Relaxed structures: P-6m2 WC(10-10) on Imma BaPbO3(121)

6 cells of WC(10-10) on 1 of BaPbO3(121), with [1-210] along [1-11]; the film is strained by +4.1% and +0.9% in the plane and −1.4% along its normal. The learned potential PET-MAD placed the film on the substrate, for up to three pairs of terminations. DFT then relaxed up to 6 Å on each side of the interface, with the rest of the substrate held and the rest of the film rigid, and the same atoms of each slab alone.

The interface (16 Ba, 30 C, 48 O, 16 Pb and 30 W atoms), relaxed in r2SCAN+rVV10:
140
Lattice="6.0424 0 0 -0.0824 8.5829 0 0 0 50.4" pbc="T T F"
O 4.988 4.106 7.424
O 1.25 8.463 7.45
Ba 0.107 1.928 8.504
Ba 0.142 6.202 8.457
O 2.891 6.211 8.534
Pb 3.318 4.101 8.598
Pb 2.936 8.374 8.6
O 3.38 1.92 8.757
O 1.443 4.022 9.654
O 4.807 8.169 9.669
O 4.428 4.341 10.41
O 1.855 8.425 10.444
O 5.972 1.967 11.295
Ba 3.18 1.961 11.578
Pb 0.141 4.105 11.561
Ba 3.106 6.284 11.603
Pb 0.057 8.414 11.557
O 0.306 6.261 11.701
O 1.823 3.846 12.881
O 4.379 8.423 12.861
O 1.453 0.129 13.283
O 4.858 4.135 13.302
O 2.875 6.291 14.371
Ba 0.1 2.021 14.605
Pb 3.115 4.148 14.592
Ba 0.087 6.274 14.579
Pb 3.074 8.439 14.592
O 3.354 2.004 14.813
O 1.372 4.16 15.882
O 4.776 8.166 15.902
O 4.406 4.449 16.304
O 1.768 8.456 16.323
O 5.911 2.029 17.392
Ba 3.122 2.011 17.6
Pb 0.067 4.176 17.613
Ba 3.054 6.341 17.626
Pb 0.025 8.468 17.613
O 0.265 6.324 17.834
O 1.769 3.903 18.923
O 4.325 8.48 18.903
O 1.399 0.187 19.325
O 4.804 4.193 19.344
O 2.821 6.349 20.413
Ba 0.046 2.079 20.647
Pb 3.061 4.205 20.634
Ba 0.033 6.332 20.621
Pb 3.02 8.497 20.634
O 3.3 2.062 20.855
O 1.318 4.217 21.924
O 4.722 8.224 21.944
O 4.352 4.507 22.346
O 1.714 8.513 22.365
O 5.857 2.086 23.434
Ba 3.068 2.069 23.642
Pb 0.013 4.234 23.655
Ba 3 6.399 23.668
Pb -0.029 8.525 23.655
O 0.211 6.382 23.876
O 4.271 8.538 24.945
O 1.715 3.961 24.964
O 1.345 0.244 25.366
O 4.75 4.25 25.386
O 2.726 6.414 26.488
Ba -0.048 6.416 26.592
Ba 0.013 2.178 26.673
Pb 3.006 4.281 26.654
Pb 2.978 8.557 26.664
O 3.242 2.13 26.887
O 1.404 4.339 28.195
O 4.584 8.211 28.156
O 4.373 4.604 28.327
O 1.653 8.57 28.396
O 5.75 2.169 29.37
Ba 2.85 6.4 29.442
Ba 3.018 2.171 29.495
Pb 0.033 0.072 29.824
Pb 5.931 4.271 29.87
O 2.476 4.152 31.191
O 0.829 6.221 31.173
O 4.302 7.391 31.464
C 2.221 4.471 32.439
C 5.139 4.49 32.611
C 5.03 7.428 32.597
C 2.108 1.684 32.665
C 5.157 1.681 32.661
C 2.129 7.423 33.013
W 0.595 5.982 33.056
W 0.634 0.314 33.287
W 3.682 0.298 33.332
W 0.609 3.096 33.302
W 3.662 3.092 33.309
W 3.663 5.963 33.31
C 0.619 4.534 34.926
C 0.535 7.408 34.95
C 0.621 1.68 34.979
C 3.645 1.68 34.976
C 3.617 4.55 34.952
C 3.596 7.398 35.026
W 2.138 0.255 35.788
W 5.168 0.254 35.79
W 2.118 3.117 35.778
W 5.15 3.117 35.777
W 2.076 5.97 35.761
W 5.117 5.975 35.771
C 2.135 1.682 37.441
C 5.157 1.682 37.441
C 2.108 4.543 37.441
C 5.129 4.543 37.441
C 2.08 7.404 37.441
C 5.102 7.404 37.441
W 0.635 0.254 38.258
W 3.656 0.254 38.258
W 0.608 3.114 38.258
W 3.629 3.114 38.258
W 0.58 5.975 38.258
W 3.601 5.975 38.258
C 0.62 1.683 39.917
C 3.641 1.683 39.917
C 0.593 4.544 39.917
C 3.614 4.544 39.917
C 0.565 7.405 39.917
C 3.586 7.405 39.917
W 2.144 0.255 40.757
W 5.165 0.255 40.757
W 2.116 3.115 40.757
W 5.138 3.115 40.757
W 2.089 5.976 40.757
W 5.11 5.976 40.757
C 2.124 1.683 42.461
C 5.146 1.683 42.461
C 2.097 4.544 42.461
C 5.118 4.544 42.461
C 2.069 7.405 42.461
C 5.091 7.405 42.461
W 0.627 0.252 43.127
W 3.648 0.252 43.127
W 0.599 3.113 43.127
W 3.62 3.113 43.127
W 0.572 5.974 43.127
W 3.593 5.974 43.127

The strained slab of P-6m2 WC(10-10) alone (30 C and 30 W atoms), relaxed in r2SCAN+rVV10:
60
Lattice="6.0424 0 0 -0.0824 8.5829 0 0 0 24" pbc="T T F"
C 1.602 2.083 6.795
C 4.623 2.083 6.796
C 1.575 4.944 6.795
C 4.596 4.944 6.794
C 1.547 7.805 6.796
C 4.568 7.805 6.795
W 0.105 0.653 7.358
W 3.126 0.653 7.358
W 0.077 3.514 7.358
W 3.099 3.514 7.358
W 0.05 6.375 7.358
W 3.071 6.374 7.358
C 0.092 2.083 9.063
C 3.114 2.083 9.063
C 0.065 4.944 9.063
C 3.086 4.944 9.063
C 0.037 7.806 9.063
C 3.059 7.805 9.063
W 1.617 0.653 9.862
W 4.638 0.653 9.862
W 1.589 3.514 9.862
W 4.61 3.514 9.862
W 1.562 6.375 9.862
W 4.583 6.375 9.862
C 1.604 2.083 11.527
C 4.625 2.083 11.527
C 1.577 4.944 11.527
C 4.598 4.944 11.527
C 1.549 7.805 11.527
C 4.57 7.805 11.527
W 0.104 0.654 12.345
W 3.125 0.654 12.345
W 0.076 3.515 12.345
W 3.098 3.515 12.345
W 0.049 6.376 12.345
W 3.07 6.376 12.345
C 0.089 2.084 14.003
C 3.11 2.084 14.003
C 0.061 4.945 14.003
C 3.083 4.945 14.003
C 0.034 7.806 14.003
C 3.055 7.806 14.003
W 1.613 0.655 14.843
W 4.634 0.655 14.843
W 1.585 3.516 14.843
W 4.606 3.516 14.843
W 1.557 6.377 14.843
W 4.579 6.377 14.843
C 1.593 2.083 16.547
C 4.614 2.083 16.547
C 1.566 4.944 16.547
C 4.587 4.944 16.547
C 1.538 7.806 16.547
C 4.559 7.806 16.547
W 0.096 0.653 17.213
W 3.117 0.653 17.213
W 0.068 3.514 17.213
W 3.089 3.514 17.213
W 0.04 6.375 17.213
W 3.062 6.375 17.213
